Relaxed crystal structures

Bi3AsS3 (P21/m), relaxed in r2SCAN+rVV10:
{"group": "P2_1/m", "cell": {"a": 8.153, "b": 4.124, "c": 11.46, "beta": 100.09}, "sites": [["Bi", "2e", 0.093, 0.25, 0.3542], ["Bi", "2e", 0.6017, 0.25, 0.352], ["Bi", "2e", 0.7271, 0.25, 0.9003], ["As", "2e", 0.663, 0.25, 0.6447], ["S", "2e", 0.0447, 0.25, 0.1235], ["S", "2e", 0.1647, 0.25, 0.628], ["S", "2e", 0.5217, 0.25, 0.1249]]}

HgIn4P4S (R3m), relaxed in r2SCAN+rVV10:
{"group": "R3m", "cell": {"a": 4.158, "c": 51.099}, "sites": [["Hg", "3a", 0, 0, 0], ["In", "3a", 0, 0, 0.1974], ["In", "3a", 0, 0, 0.3976], ["In", "3a", 0, 0, 0.5969], ["In", "3a", 0, 0, 0.7975], ["P", "3a", 0, 0, 0.0481], ["P", "3a", 0, 0, 0.2474], ["P", "3a", 0, 0, 0.4477], ["P", "3a", 0, 0, 0.8475], ["S", "3a", 0, 0, 0.6455]]}

SrSn3S4 (R-3m), relaxed in r2SCAN+rVV10:
{"group": "R-3m", "cell": {"a": 4.148, "c": 40.599}, "sites": [["Sr", "3a", 0, 0, 0], ["Sn", "3b", 0, 0, 0.5], ["Sn", "6c", 0, 0, 0.2481], ["S", "6c", 0, 0, 0.126], ["S", "6c", 0, 0, 0.3766]]}

SiTeS (C2/m), relaxed in r2SCAN+rVV10:
{"group": "I2/m", "cell": {"a": 11.008, "b": 5.968, "c": 5.456, "beta": 87.65}, "sites": [["Si", "4g", 0, 0.2338, 0], ["S", "4i", 0.0969, 0, 0.2174], ["Te", "4i", 0.3626, 0, 0.7371]]}
